Relaxed surfaces of TeCu18Au6In (Amm2)

Miller indices refer to the conventional cell with roughly a = 3.8 Å, b = 3.7 Å, c = 53.5 Å. A slab's termination, or an adsorbate's site, needn't be the most stable one. Unless it was free, the lattice is the bulk crystal's, which may come from another functional.

A (115) slab (24 Au, 72 Cu, 4 In and 4 Te atoms), relaxed in r2SCAN with the first 52 atoms held:
104
Lattice="5.2869 0 0 1.2961 27.3873 0 0 0 25.6417" pbc="T T F"
Au 3.929 6.381 10.559
Cu 1.286 6.505 10.59
Cu 2.602 12.184 10.64
Cu 5.246 12.18 10.639
Au 1.276 17.936 10.708
Cu 3.919 17.937 10.708
Te 2.613 2.067 10.848
Cu 2.592 23.683 10.775
Cu 5.236 23.685 10.776
In 5.256 3.978 11.324
Cu 1.286 10.038 11.468
Au 3.929 10.057 11.473
Cu 2.602 15.805 11.54
Cu 5.246 15.805 11.54
Au 1.276 21.555 11.608
Cu 3.919 21.562 11.61
Cu 2.592 27.32 11.68
Cu 5.236 27.314 11.678
Cu 2.613 7.908 12.301
Cu 5.256 7.932 12.307
Cu 1.286 13.671 12.372
Au 3.929 13.674 12.373
Cu 2.602 19.427 12.441
Cu 5.246 19.427 12.441
Au 1.276 25.172 12.508
Cu 3.919 25.182 12.51
Au 1.296 5.743 13.124
Cu 3.94 5.868 13.155
Cu 2.613 11.542 13.204
Cu 5.256 11.547 13.205
Cu 1.286 17.299 13.274
Au 3.929 17.298 13.273
Cu 2.602 23.047 13.341
Cu 5.246 23.045 13.341
Te 5.266 1.429 13.414
In 2.623 3.34 13.889
Au 1.296 9.419 14.038
Cu 3.94 9.4 14.034
Cu 2.613 15.167 14.106
Cu 5.256 15.167 14.106
Cu 1.286 20.924 14.175
Au 3.929 20.918 14.174
Cu 2.602 26.676 14.244
Cu 5.246 26.682 14.245
Cu 2.623 7.294 14.872
Cu 5.266 7.27 14.866
Au 1.296 13.037 14.938
Cu 3.94 13.033 14.937
Cu 2.613 18.789 15.006
Cu 5.256 18.789 15.006
Cu 1.286 24.544 15.075
Au 3.929 24.534 15.073
Au 3.919 14.952 7.287
Cu 2.685 9.127 7.415
Cu 5.178 9.113 7.417
Cu 1.276 14.918 7.361
Au 1.287 6.988 8.021
Cu 3.93 7.127 8.09
Cu 2.646 12.849 8.133
Cu 5.198 12.852 8.129
Te 5.28 2.762 8.209
Cu 1.275 18.575 8.213
Au 3.919 18.583 8.161
In 2.672 4.519 8.582
Au 1.281 10.765 8.814
Cu 3.928 10.764 8.842
Cu 2.581 16.477 8.92
Cu 5.258 16.479 8.918
Cu 1.273 22.197 9.12
Au 3.917 22.209 9.075
Cu 1.186 0.57 9.238
Cu 4.053 0.586 9.245
Cu 2.585 8.586 9.801
Cu 5.268 8.557 9.787
Cu 3.923 14.35 9.835
Cu 2.585 20.089 9.815
Cu 5.251 20.09 9.816
Au 1.278 14.332 9.852
Au 3.914 25.805 9.877
Cu 1.269 25.852 9.959
Cu 1.319 5.238 15.67
Au 3.956 5.169 15.689
Cu 2.66 10.95 15.719
Cu 5.221 10.949 15.713
Au 1.292 16.628 15.927
Cu 3.937 16.63 15.893
Cu 2.598 22.401 15.867
Cu 5.267 22.399 15.867
In 5.378 2.803 16.216
Te 2.651 0.603 16.369
Cu 1.304 8.826 16.496
Cu 2.709 14.545 16.489
Cu 5.168 14.543 16.489
Au 3.946 8.829 16.554
Au 1.292 20.256 16.817
Cu 3.936 20.265 16.787
Cu 2.558 25.931 16.815
Cu 5.315 25.924 16.816
Cu 2.711 18.187 17.399
Cu 5.161 18.187 17.399
Cu 3.936 23.847 17.617
Au 1.294 23.894 17.696
Cu 2.701 21.821 18.283
Cu 5.171 21.822 18.282
